Relaxed point defects in NbTaO5 (P21/m)

Each is one defect in a periodic cell, named by the atoms that it adds and removes. Nearby atoms may have rearranged, and its site needn't be the most stable one. Unless it was free, the lattice is the bulk crystal's, which may come from another functional.

O in place of one Nb atom (Nb15O81Ta16, charge -1), loosely relaxed in r2SCAN:
112
Lattice="0.0881 7.6599 -7.85 0.0881 -7.6599 -7.85 -12.9486 0 -0.0151" pbc="T T T"
O -4.991 -0.954 -13.8
O -1.271 -1.17 -13.676
O -7.718 0.966 -13.679
O -11.045 2.212 -12.92
O -10.576 1.011 -12.521
Nb -11.505 -2.827 -12.026
O -12.091 -1.052 -11.927
Ta -4.926 -0.983 -11.936
O -1.117 0.952 -11.94
Ta -4.976 2.905 -11.945
O -5.51 -2.87 -11.785
O -9.565 -2.79 -11.809
O -3.106 -1.129 -11.755
O -7.182 -0.948 -11.783
O -5.457 0.964 -11.82
O -11.922 2.839 -11.797
O -7.126 2.9 -11.785
O -3.115 3.058 -11.774
O -0.756 -2.97 -11.672
Ta -7.706 -2.84 -11.617
Nb -1.102 -0.918 -11.555
Ta -7.599 0.97 -11.634
Nb -1.214 2.803 -11.579
O -9.54 1.188 -11.51
O -11.736 0.827 -9.993
O -5.082 -4.791 -9.854
O -11.475 -2.96 -9.9
O -5.075 -0.935 -9.861
O -5.052 2.866 -9.867
O -11.478 4.816 -9.895
O -7.683 -2.863 -9.766
O -7.591 0.978 -9.793
O -1.191 2.777 -9.762
O -7.659 4.791 -9.772
O -1.2 -5.019 -9.723
O -1.191 -0.937 -9.738
Nb -11.533 0.894 -8.276
Nb -11.555 -6.761 -8.166
Nb -11.506 -2.919 -8.093
Nb -11.501 4.727 -8.073
Ta -5.074 -4.8 -8.013
Ta -5.059 -0.957 -8.018
O -9.596 0.934 -8.018
O -12.032 2.834 -7.973
Ta -5.049 2.865 -8.022
Ta -5.07 6.709 -8.005
O -5.554 -2.877 -7.869
O -0.761 -2.937 -7.946
O -12.022 -1.029 -7.874
O -3.177 -1.01 -7.852
O -5.543 0.958 -7.858
O -3.166 2.858 -7.862
O -9.595 4.753 -7.86
O -5.55 4.791 -7.878
O -0.756 4.753 -7.918
O -3.179 6.723 -7.915
O -5.608 -6.701 -7.847
O -12.003 -4.861 -7.826
O -3.185 -4.872 -7.848
O -7.254 -4.797 -7.831
O -9.605 -2.888 -7.843
O -7.229 -0.953 -7.845
O -0.77 0.903 -7.794
O -7.224 2.868 -7.848
O -7.259 6.71 -7.828
O -9.693 -6.726 -7.727
Ta -7.78 -6.707 -7.694
Ta -7.726 -2.869 -7.693
Ta -7.752 0.957 -7.71
Ta -7.719 4.776 -7.688
O -11.991 6.678 -7.738
O -0.691 -6.754 -7.632
Nb -1.284 -4.821 -7.633
Nb -1.27 -1.015 -7.642
Nb -1.256 2.823 -7.644
Nb -1.29 6.634 -7.615
O -11.518 0.968 -6.052
O -11.578 -2.924 -5.968
O -11.579 4.642 -5.997
O -5.095 -4.773 -5.943
O -5.086 -0.937 -5.929
O -7.766 0.965 -5.858
O -5.105 2.886 -5.941
O -1.241 -4.656 -5.832
O -7.693 -2.856 -5.85
O -1.273 -1.1 -5.828
O -1.266 2.872 -5.834
O -7.698 4.778 -5.848
Nb -11.564 0.993 -4.28
Nb -11.511 -2.816 -4.159
Ta -5.084 -0.927 -4.082
Ta -5.107 2.885 -4.096
O -9.612 -2.799 -3.954
O -12.042 -0.945 -4
O -0.787 0.909 -4.027
O -9.661 0.979 -3.953
O -5.578 -2.84 -3.937
O -7.266 -0.933 -3.914
O -3.203 -0.938 -3.876
O -5.621 0.976 -3.94
O -12.086 2.836 -3.936
O -3.233 2.816 -3.907
O -7.292 2.883 -3.909
Ta -7.735 -2.854 -3.766
O -0.721 -2.882 -3.821
Ta -7.796 0.977 -3.77
Nb -1.289 -0.991 -3.698
Nb -1.32 2.83 -3.693
O -11.596 0.863 -2.07
O -5.188 -0.926 -2.006
O -1.213 -0.865 -1.881
O -7.857 0.963 -1.9

O in place of one Nb atom (Nb15O81Ta16, charge -3), loosely relaxed in r2SCAN:
112
Lattice="0.0881 7.6599 -7.85 0.0881 -7.6599 -7.85 -12.9486 0 -0.0151" pbc="T T T"
O -10.753 0.9 -13.869
O -5.003 -0.994 -13.806
O -7.643 0.937 -13.764
O -1.221 -1.046 -13.643
O -10.791 1.16 -12.505
Nb -11.524 -2.79 -11.977
Ta -4.94 -1.001 -11.942
Ta -4.968 2.892 -11.944
O -5.512 -2.895 -11.787
O -9.572 -2.837 -11.786
O -3.122 -1.177 -11.759
O -12.115 -1.012 -11.789
O -7.165 -0.991 -11.808
O -9.518 0.913 -11.836
O -5.482 0.941 -11.837
O -1.284 0.99 -11.801
O -7.185 2.866 -11.803
O -12.17 3.012 -11.8
O -3.155 3.139 -11.754
O -0.767 -2.925 -11.701
Ta -7.653 0.93 -11.696
Ta -7.713 -2.87 -11.642
Nb -1.125 -0.876 -11.522
Nb -1.169 2.864 -11.518
O -5.077 -4.809 -9.865
O -11.501 -2.918 -9.855
O -5.07 -0.949 -9.863
O -11.644 1.005 -9.918
O -5.079 2.817 -9.865
O -11.493 4.836 -9.858
O -7.671 -2.892 -9.785
O -7.648 0.93 -9.824
O -7.681 4.762 -9.784
O -1.208 -4.89 -9.689
O -1.228 -0.935 -9.701
O -1.241 2.898 -9.696
Nb -11.541 0.966 -8.189
O -9.506 -6.809 -8.133
Nb -11.441 -6.7 -7.975
Ta -5.032 -4.811 -8.011
Nb -11.505 -2.871 -8.039
Ta -5.048 -0.975 -8.017
O -9.605 0.938 -7.951
Ta -5.048 2.839 -8.019
Nb -11.503 4.793 -8.043
Ta -5.026 6.672 -8.009
O -5.506 -6.728 -7.868
O -7.216 -4.807 -7.869
O -3.161 -4.829 -7.868
O -9.595 -2.896 -7.856
O -5.538 -2.891 -7.884
O -12.037 -0.961 -7.881
O -7.23 -0.979 -7.866
O -5.547 0.932 -7.851
O -7.23 2.845 -7.866
O -12.04 2.894 -7.851
O -5.535 4.755 -7.885
O -0.762 4.805 -7.852
O -7.198 6.668 -7.869
O -3.157 6.695 -7.854
Ta -7.692 -6.735 -7.774
O -12.008 -4.779 -7.751
O -0.758 -2.875 -7.85
O -3.178 -0.981 -7.832
Ta -7.754 0.933 -7.759
O -0.77 0.967 -7.799
O -3.18 2.852 -7.839
O -9.593 4.776 -7.849
O -12.025 6.704 -7.828
Ta -7.715 -2.899 -7.719
Ta -7.714 4.763 -7.719
O -0.68 -6.692 -7.609
Nb -1.248 -4.785 -7.586
Nb -1.259 -0.958 -7.614
Nb -1.261 2.883 -7.611
Nb -1.244 6.709 -7.591
O -5.1 -4.795 -5.957
O -11.581 -2.774 -5.952
O -11.577 4.776 -5.955
O -7.709 -2.891 -5.87
O -5.121 -1.001 -5.942
O -7.759 0.934 -5.89
O -11.499 0.974 -5.926
O -5.11 2.868 -5.942
O -7.702 4.76 -5.871
O -1.346 -4.651 -5.793
O -1.281 -0.94 -5.804
O -1.298 2.906 -5.802
Nb -11.632 -2.886 -4.124
Ta -5.119 -0.973 -4.09
Nb -11.573 0.986 -4.134
Ta -5.106 2.86 -4.09
O -5.604 0.942 -3.987
O -0.798 0.991 -3.972
O -7.289 2.866 -3.954
O -9.676 -2.903 -3.944
O -5.625 -2.879 -3.938
O -7.301 -0.979 -3.948
O -12.1 -0.91 -3.88
O -3.251 -0.875 -3.913
O -3.237 2.826 -3.898
O -12.094 2.887 -3.921
Ta -7.817 -2.906 -3.793
O -0.886 -2.748 -3.843
Ta -7.782 0.946 -3.817
O -9.653 0.968 -3.831
Nb -1.341 -0.899 -3.659
Nb -1.322 2.886 -3.66
O -5.156 -0.985 -2.015
O -7.598 0.944 -1.977
O -11.677 1.027 -1.932
O -1.328 -0.784 -1.839

O in place of one Nb atom (Nb15O81Ta16, charge -5), loosely relaxed in r2SCAN:
112
Lattice="0.0881 7.6599 -7.85 0.0881 -7.6599 -7.85 -12.9486 0 -0.0151" pbc="T T T"
O -4.937 -0.983 -13.814
O -1.269 -1.148 -13.725
O -11.935 0.966 -13.674
O -7.429 0.952 -13.714
O -0.154 0.962 -12.841
Nb -11.467 -2.806 -11.966
Ta -4.803 -0.983 -11.927
Ta -4.803 2.887 -11.927
O -5.478 -2.896 -11.791
O -0.697 -2.903 -11.768
O -9.506 -2.837 -11.785
O -3.035 -1.383 -11.762
O -12.006 -1.04 -11.784
O -7.075 -0.956 -11.771
O -9.422 0.924 -11.806
O -5.097 0.952 -11.803
O -7.087 2.856 -11.771
O -12.006 2.962 -11.786
O -3.039 3.294 -11.765
Nb -1.03 -0.721 -11.668
Nb -1.031 2.638 -11.67
Ta -7.644 -2.823 -11.62
Ta -7.708 0.946 -11.649
O -1.995 0.958 -11.553
O -5.069 -4.792 -9.858
O -5.04 -0.972 -9.854
O -11.623 0.967 -9.9
O -5.043 2.877 -9.855
O -1.204 -4.814 -9.765
O -11.428 -2.92 -9.85
O -7.632 -2.853 -9.756
O -1.071 -0.899 -9.806
O -1.072 2.82 -9.808
O -11.428 4.848 -9.85
O -7.634 4.757 -9.755
O -7.557 0.952 -9.713
Nb -11.502 0.964 -8.171
Ta -5.042 -4.791 -7.99
Nb -11.488 -2.865 -8.032
Ta -5.029 -0.956 -8.012
Ta -5.029 2.866 -8.012
Nb -11.489 4.793 -8.031
Ta -5.042 6.7 -7.99
O -5.524 -6.706 -7.884
O -3.169 -4.769 -7.925
O -5.528 -2.872 -7.867
O -0.732 -2.853 -7.928
O -11.983 -0.961 -7.866
O -3.149 -0.964 -7.899
O -9.577 0.963 -7.888
O -11.984 2.889 -7.865
O -3.149 2.887 -7.902
O -5.528 4.78 -7.867
O -0.733 4.781 -7.932
O -3.169 6.695 -7.929
Nb -11.525 -6.696 -7.815
O -0.858 -6.696 -7.781
O -12.035 -4.757 -7.785
O -7.221 -4.788 -7.848
O -9.567 -2.885 -7.836
O -7.199 -0.96 -7.816
Ta -7.719 0.955 -7.756
O -5.491 0.954 -7.841
O -0.727 0.964 -7.843
O -7.199 2.869 -7.815
O -9.567 4.809 -7.832
O -12.035 6.684 -7.782
O -7.22 6.697 -7.847
Ta -7.711 -6.704 -7.694
Nb -1.268 -4.76 -7.676
Ta -7.698 -2.871 -7.697
Nb -1.235 -0.948 -7.733
Nb -1.235 2.877 -7.733
Ta -7.698 4.782 -7.697
Nb -1.268 6.69 -7.676
O -9.603 -6.697 -7.634
O -5.03 -4.773 -5.964
O -11.52 -2.799 -5.956
O -11.52 4.725 -5.956
O -1.353 -4.586 -5.874
O -5.076 -0.964 -5.94
O -1.248 -0.953 -5.895
O -11.52 0.964 -5.879
O -5.073 2.867 -5.94
O -1.249 2.879 -5.896
O -7.665 -2.883 -5.849
O -7.725 0.951 -5.84
O -7.664 4.787 -5.849
Nb -11.557 -2.932 -4.116
Ta -5.079 -0.97 -4.075
Nb -11.574 0.961 -4.082
Ta -5.077 2.872 -4.075
O -9.596 -2.916 -3.934
O -5.571 -2.862 -3.94
O -0.786 -2.836 -3.915
O -7.27 -0.973 -3.908
O -12.056 -0.944 -3.88
O -3.21 -0.918 -3.933
O -5.593 0.951 -3.936
O -0.785 0.961 -3.949
O -3.208 2.823 -3.932
O -12.055 2.866 -3.877
O -7.268 2.876 -3.908
Ta -7.734 -2.937 -3.77
O -9.643 0.953 -3.844
Ta -7.769 0.951 -3.797
Nb -1.278 -0.999 -3.75
Nb -1.276 2.919 -3.749
O -5.159 -0.965 -2.008
O -1.291 -0.918 -1.916
O -7.767 0.951 -1.902
O -11.646 0.962 -1.805

O in place of one Nb atom (Nb15O81Ta16, charge -2, atomic moments summing to 0.9 μB), loosely relaxed in r2SCAN:
112
Lattice="0.0881 7.6599 -7.85 0.0881 -7.6599 -7.85 -12.9486 0 -0.0151" pbc="T T T"
O -5.009 -0.967 -13.795
O -1.227 -1.117 -13.652
O -7.665 0.947 -13.717
O -10.881 0.578 -13.537
O -10.164 1.523 -12.987
Nb -11.515 -2.812 -11.972
Ta -4.925 -1.006 -11.932
O -1.257 0.957 -11.892
Ta -4.922 2.919 -11.931
O -5.513 -2.892 -11.784
O -9.568 -2.817 -11.775
O -3.116 -1.207 -11.763
O -12.097 -1.031 -11.763
O -7.168 -0.968 -11.792
O -5.447 0.957 -11.809
O -9.56 1.063 -11.765
O -12.104 2.941 -11.846
O -7.151 2.882 -11.788
O -0.756 -2.946 -11.671
Ta -7.562 0.96 -11.666
O -3.114 3.126 -11.738
Ta -7.707 -2.858 -11.622
Nb -1.114 -0.9 -11.53
Nb -1.114 2.816 -11.535
O -11.676 0.98 -9.992
O -5.101 -4.797 -9.852
O -5.072 -0.943 -9.858
O -5.08 2.851 -9.858
O -11.489 4.87 -9.855
O -11.488 -3.018 -9.849
O -7.673 -2.875 -9.768
O -7.702 0.933 -9.832
O -7.677 4.784 -9.769
O -1.172 -4.955 -9.699
O -1.254 -0.915 -9.713
O -1.22 2.824 -9.716
Nb -11.553 0.953 -8.263
Nb -11.526 -6.703 -8.091
Ta -5.061 -4.795 -8.002
Nb -11.508 -2.881 -8.039
Ta -5.062 -0.956 -8.011
O -9.617 0.954 -7.994
Ta -5.064 2.859 -8.013
Nb -11.511 4.778 -8.041
Ta -5.061 6.697 -7.999
O -9.607 -6.671 -7.901
O -5.563 -6.708 -7.856
O -3.179 -4.84 -7.887
O -5.548 -2.873 -7.868
O -0.758 -2.897 -7.894
O -12.039 -0.98 -7.94
O -7.244 -0.956 -7.853
O -5.574 0.952 -7.872
O -12.039 2.884 -7.895
O -7.248 2.858 -7.862
O -5.553 4.777 -7.869
O -0.766 4.799 -7.896
O -3.181 6.727 -7.863
O -7.235 -4.793 -7.837
O -9.599 -2.874 -7.836
O -3.189 -0.986 -7.825
O -0.771 0.951 -7.791
O -3.19 2.875 -7.845
O -9.602 4.777 -7.837
O -12.005 6.724 -7.765
O -7.244 6.697 -7.842
Ta -7.73 -6.706 -7.732
O -11.992 -4.821 -7.69
Ta -7.723 -2.872 -7.698
Ta -7.774 0.951 -7.72
Ta -7.726 4.776 -7.698
O -0.694 -6.705 -7.596
Nb -1.284 -4.784 -7.595
Nb -1.27 -0.972 -7.626
Nb -1.274 2.873 -7.626
Nb -1.279 6.688 -7.596
O -11.581 -2.788 -5.955
O -11.502 0.937 -6.018
O -11.592 4.76 -5.953
O -5.078 -4.785 -5.944
O -7.701 -2.872 -5.852
O -5.124 -0.952 -5.933
O -7.79 0.954 -5.87
O -5.118 2.861 -5.934
O -7.703 4.767 -5.853
O -1.356 -4.624 -5.805
O -1.279 -1.011 -5.816
O -1.299 2.917 -5.818
Nb -11.584 0.957 -4.24
Nb -11.606 -2.927 -4.128
Ta -5.109 -0.95 -4.082
Ta -5.109 2.863 -4.081
O -0.799 0.957 -4.02
O -12.09 2.851 -3.965
O -9.656 -2.937 -3.93
O -5.598 -2.855 -3.934
O -7.305 -0.961 -3.926
O -12.088 -0.934 -3.927
O -3.239 -0.886 -3.893
O -9.673 0.955 -3.888
O -5.633 0.956 -3.949
O -3.24 2.809 -3.881
O -7.305 2.87 -3.924
Ta -7.795 -2.888 -3.773
O -0.841 -2.797 -3.814
Ta -7.805 0.956 -3.785
Nb -1.317 -0.937 -3.668
Nb -1.316 2.858 -3.67
O -5.18 -0.955 -2
O -11.672 0.979 -2.005
O -7.745 0.95 -1.926
O -1.287 -0.785 -1.848

O in place of one Nb atom (Nb15O81Ta16, charge -4, atomic moments summing to 0.8 μB), loosely relaxed in r2SCAN:
112
Lattice="0.0881 7.6599 -7.85 0.0881 -7.6599 -7.85 -12.9486 0 -0.0151" pbc="T T T"
O -4.95 -0.977 -13.809
O -1.235 -1.042 -13.686
O -7.47 0.956 -13.729
O -11.779 0.961 -13.555
O 0.096 0.958 -12.759
Nb -11.462 -2.839 -11.967
Ta -4.821 -0.978 -11.925
Ta -4.821 2.89 -11.925
O -5.488 -2.892 -11.786
O -0.72 -2.939 -11.774
O -9.514 -2.841 -11.785
O -3.044 -1.382 -11.769
O -7.081 -0.947 -11.777
O -9.444 0.954 -11.787
O -5.096 0.956 -11.804
O -7.082 2.859 -11.776
O -3.045 3.296 -11.77
O -12.031 -1.093 -11.701
Ta -7.724 0.955 -11.662
O -12.031 3.01 -11.701
Ta -7.646 -2.817 -11.621
Nb -1.056 -0.802 -11.594
Nb -1.056 2.717 -11.594
O -1.836 0.957 -11.521
O -11.737 0.959 -9.977
O -5.028 -0.969 -9.85
O -5.027 2.881 -9.85
O -5.062 -4.787 -9.85
O -11.446 -3.001 -9.846
O -7.638 -2.849 -9.76
O -1.138 -1.003 -9.757
O -1.14 2.917 -9.757
O -7.638 4.76 -9.76
O -11.445 4.92 -9.846
O -1.177 -4.857 -9.735
O -7.536 0.955 -9.735
Nb -11.518 0.959 -8.256
Nb -11.515 -6.701 -8.021
Ta -5.044 -4.791 -7.985
Nb -11.483 -2.874 -8.033
Ta -5.031 -0.953 -8.008
O -9.593 0.959 -7.986
Ta -5.031 2.866 -8.007
Nb -11.483 4.791 -8.034
Ta -5.044 6.704 -7.985
O -5.544 -6.704 -7.888
O -7.222 -4.788 -7.858
O -3.16 -4.815 -7.897
O -5.527 -2.872 -7.864
O -0.734 -2.881 -7.857
O -11.993 -0.971 -7.912
O -3.152 -0.971 -7.86
O -0.751 0.959 -7.874
O -11.993 2.889 -7.913
O -3.151 2.887 -7.86
O -5.527 4.784 -7.864
O -0.734 4.799 -7.858
O -7.222 6.7 -7.857
O -3.16 6.732 -7.898
O -12.008 -4.796 -7.784
O -9.57 -2.864 -7.839
O -7.199 -0.958 -7.824
Ta -7.731 0.957 -7.784
O -5.498 0.956 -7.841
O -7.198 2.871 -7.824
O -9.57 4.78 -7.839
O -12.008 6.714 -7.784
O -9.63 -6.702 -7.666
Ta -7.721 -6.703 -7.712
O -0.737 -6.701 -7.75
Ta -7.697 -2.868 -7.699
Nb -1.241 -0.955 -7.687
Nb -1.241 2.873 -7.687
Ta -7.697 4.781 -7.699
Nb -1.264 -4.773 -7.648
Nb -1.264 6.692 -7.648
O -5.039 -4.77 -5.959
O -11.537 -2.832 -5.961
O -11.543 0.96 -6.008
O -11.538 4.751 -5.961
O -7.671 -2.884 -5.852
O -5.08 -0.959 -5.931
O -1.244 -0.934 -5.863
O -7.745 0.955 -5.869
O -5.08 2.871 -5.931
O -1.244 2.851 -5.863
O -7.671 4.794 -5.852
O -1.322 -4.702 -5.836
Nb -11.572 0.958 -4.221
Nb -11.55 -2.904 -4.117
Ta -5.09 -0.963 -4.072
Ta -5.09 2.874 -4.071
O -0.77 0.958 -3.96
O -9.602 -2.906 -3.935
O -5.577 -2.856 -3.936
O -0.808 -2.804 -3.923
O -7.274 -0.968 -3.913
O -12.055 -0.929 -3.929
O -3.215 -0.895 -3.911
O -9.656 0.957 -3.935
O -5.613 0.956 -3.934
O -12.056 2.846 -3.929
O -3.214 2.808 -3.91
O -7.274 2.879 -3.913
Ta -7.734 -2.931 -3.771
Ta -7.782 0.956 -3.821
Nb -1.295 -0.977 -3.721
Nb -1.295 2.893 -3.721
O -5.151 -0.961 -2
O -11.562 0.96 -1.95
O -1.265 -0.886 -1.885
O -7.822 0.955 -1.925

Ta in place of one O atom (Nb16O79Ta17, charge +1), loosely relaxed in r2SCAN:
112
Lattice="0.0881 7.6599 -7.85 0.0881 -7.6599 -7.85 -12.9486 0 -0.0151" pbc="T T T"
O -5.065 -0.788 -13.793
O -11.397 0.959 -13.843
O -7.629 0.956 -13.82
O -1.143 -0.99 -13.665
Nb -11.465 -2.864 -12.037
Nb -11.424 0.958 -12.017
O -7.233 -0.994 -11.94
Ta -5.001 -0.972 -11.933
Ta -7.656 0.957 -11.933
O -7.234 2.908 -11.941
Ta -5.002 2.884 -11.93
O -9.565 -2.919 -11.815
O -11.959 -0.956 -11.807
O -3.107 -0.995 -11.798
O -0.701 0.958 -11.799
O -11.959 2.872 -11.807
O -3.108 2.911 -11.796
Ta -7.686 -2.874 -11.67
O -5.512 -2.904 -11.725
O -0.699 -2.873 -11.737
O -9.566 0.957 -11.651
Nb -1.227 -0.946 -11.544
Nb -1.228 2.863 -11.543
Ta -5.58 0.955 -10.082
O -11.516 -2.875 -9.915
O -11.604 0.959 -9.901
O -11.517 4.793 -9.915
O -5.063 -4.81 -9.814
O -7.649 -2.825 -9.808
O -5.028 -0.947 -9.805
O -7.533 0.956 -9.846
O -5.029 2.857 -9.803
O -7.649 4.736 -9.808
O -1.23 -4.817 -9.733
O -1.234 -0.922 -9.726
O -1.233 2.836 -9.726
Nb -11.527 -6.702 -8.094
Nb -11.515 -2.878 -8.11
Nb -11.544 0.958 -8.107
Nb -11.515 4.793 -8.11
O -9.603 0.958 -7.971
O -9.61 -6.702 -7.947
Ta -7.747 -6.702 -7.893
O -5.57 -6.703 -7.936
O -12.029 -4.787 -7.886
O -7.245 -4.781 -7.882
Ta -5.043 -4.817 -7.905
O -9.61 -2.862 -7.892
O -0.755 -2.874 -7.869
O -12.022 -0.961 -7.875
O -7.195 -0.932 -7.866
O -5.485 0.958 -7.871
O -7.196 2.847 -7.865
O -12.022 2.877 -7.875
O -9.611 4.778 -7.893
O -0.755 4.79 -7.869
O -12.029 6.703 -7.886
O -7.246 6.695 -7.884
Ta -5.043 6.731 -7.908
O -0.762 -6.702 -7.814
O -3.174 -4.778 -7.821
Ta -7.745 -2.869 -7.751
O -5.523 -2.9 -7.826
O -3.166 -0.971 -7.819
O -0.749 0.958 -7.795
O -3.165 2.893 -7.819
Ta -7.745 4.783 -7.751
O -5.525 4.814 -7.826
O -3.175 6.694 -7.82
Ta -5.025 -1.03 -7.724
Ta -7.773 0.958 -7.729
Ta -5.024 2.945 -7.722
Nb -1.257 -4.785 -7.615
Nb -1.243 -0.967 -7.62
Nb -1.243 2.885 -7.62
Nb -1.257 6.702 -7.616
O -11.57 -2.875 -5.996
O -11.505 0.959 -5.989
O -11.57 4.793 -5.996
O -5.152 -4.959 -5.941
O -7.698 -2.814 -5.904
O -5.116 -0.97 -5.867
O -7.746 0.956 -5.888
O -5.113 2.88 -5.866
O -7.697 4.727 -5.904
O -1.232 -4.756 -5.815
O -1.268 -0.991 -5.812
O -1.269 2.905 -5.812
Nb -11.554 -2.881 -4.187
Nb -11.565 0.958 -4.177
O -9.653 -2.826 -3.965
O -12.074 -0.955 -3.965
O -12.074 2.871 -3.965
O -0.788 -2.871 -3.887
O -5.6 -2.843 -3.876
Ta -5.088 -0.961 -3.889
O -3.215 -0.955 -3.913
O -7.278 -0.943 -3.938
O -9.655 0.958 -3.935
Ta -7.785 0.957 -3.868
O -5.593 0.957 -3.945
O -0.799 0.958 -3.946
O -7.278 2.857 -3.939
Ta -5.088 2.875 -3.886
O -3.215 2.873 -3.911
Ta -7.774 -2.872 -3.82
Nb -1.298 -0.962 -3.692
Nb -1.298 2.879 -3.691
O -11.635 0.959 -2.059
O -5.15 -0.938 -1.966
O -7.731 0.957 -1.985
O -1.319 -0.929 -1.884

Ta in place of one O atom (Nb16O79Ta17, charge +3), loosely relaxed in r2SCAN:
112
Lattice="0.0881 7.6599 -7.85 0.0881 -7.6599 -7.85 -12.9486 0 -0.0151" pbc="T T T"
O -4.951 -0.913 -13.808
O -1.387 -1.088 -13.674
Ta -0.14 0.486 -13.749
O -7.496 1.02 -13.672
O -12.049 -0.871 -12.235
Nb -11.459 -2.901 -11.994
Ta -5.042 -0.95 -11.979
O -9.475 0.969 -11.96
Ta -5.009 2.916 -11.986
O -3.094 2.938 -11.929
O -5.519 -2.857 -11.814
O -9.578 -2.821 -11.781
O -7.163 -0.936 -11.788
O -5.477 0.989 -11.775
O -0.7 -2.941 -11.735
O -3.167 -1.033 -11.653
O -0.762 0.859 -11.749
O -11.914 2.831 -11.699
O -7.143 2.911 -11.732
Ta -7.682 -2.848 -11.593
Nb -11.299 0.986 -11.627
Ta -7.592 0.99 -11.588
Nb -1.244 2.865 -11.635
Nb -1.309 -1.098 -11.516
O -4.961 -4.731 -9.872
O -11.582 -2.639 -9.904
O -5.124 -0.927 -9.882
O -4.972 2.925 -9.887
O -1.256 -4.805 -9.765
O -7.663 -2.825 -9.764
O -11.627 0.644 -9.8
O -7.722 0.98 -9.764
O -1.246 2.829 -9.822
O -11.596 4.987 -9.84
O -1.126 -1.087 -9.71
O -7.656 4.835 -9.748
Nb -11.378 -6.634 -8.112
Nb -11.466 -2.805 -8.077
Ta -5.069 -0.911 -8.059
Ta -5.073 2.917 -8.055
Ta -5.115 6.737 -8.066
O -11.936 -4.775 -8.008
Ta -5.058 -4.728 -8.042
O -11.987 2.877 -8.036
Nb -11.517 4.841 -8.035
O -5.545 -6.651 -7.908
O -0.708 -6.733 -7.949
O -7.194 -4.734 -7.869
Nb -1.293 -4.743 -7.906
O -9.59 -2.799 -7.912
O -5.551 -2.825 -7.861
O -3.172 -0.918 -7.926
Nb -11.485 0.975 -7.888
O -5.564 1.006 -7.895
O -0.787 0.956 -7.872
O -7.217 2.913 -7.861
O -0.766 4.748 -7.878
O -5.557 4.819 -7.86
Nb -1.371 6.618 -7.86
O -3.215 6.83 -7.948
O -7.22 -0.913 -7.815
O -9.606 0.988 -7.842
O -3.16 2.907 -7.825
O -9.627 4.879 -7.845
O -7.224 6.74 -7.81
O -9.565 -6.629 -7.683
O -3.152 -4.68 -7.729
O -0.757 -2.905 -7.695
Ta -7.707 -2.822 -7.664
O -12.031 -0.958 -7.696
Nb -1.3 -0.942 -7.66
Ta -7.705 0.999 -7.653
Nb -1.294 2.848 -7.733
Ta -7.736 4.824 -7.665
Ta -7.657 -6.645 -7.641
O -12.064 6.819 -7.451
O -5.142 -4.771 -5.963
O -11.486 -3.027 -5.962
O -5.064 -0.896 -5.959
O -5.089 2.89 -5.954
O -1.012 -5.359 -5.903
O -11.654 1.063 -5.931
O -1.163 2.838 -5.853
O -11.62 4.574 -5.947
O -7.752 -2.858 -5.831
O -1.347 -0.91 -5.833
O -7.711 1.016 -5.826
O -7.728 4.794 -5.832
Nb -11.511 -2.882 -4.16
O -0.808 -2.943 -4.088
O -12.08 -0.99 -4.11
Ta -5.105 -0.927 -4.13
Nb -11.518 0.937 -4.056
Ta -5.123 2.894 -4.126
O -5.59 -2.838 -3.974
O -9.642 0.95 -3.963
O -3.202 2.854 -3.968
O -9.642 -2.867 -3.869
O -3.218 -0.952 -3.874
O -7.263 -0.929 -3.931
O -0.822 0.921 -3.863
O -5.607 0.987 -3.926
Nb -1.339 2.802 -3.9
O -7.259 2.896 -3.883
Nb -1.33 -1.007 -3.816
O -12.027 2.843 -3.795
Ta -7.751 -2.839 -3.732
Ta -7.752 0.976 -3.724
O -11.642 0.649 -2.056
O -1.216 -1.113 -1.96
O -5.205 -0.942 -2.041
O -7.819 0.976 -1.891
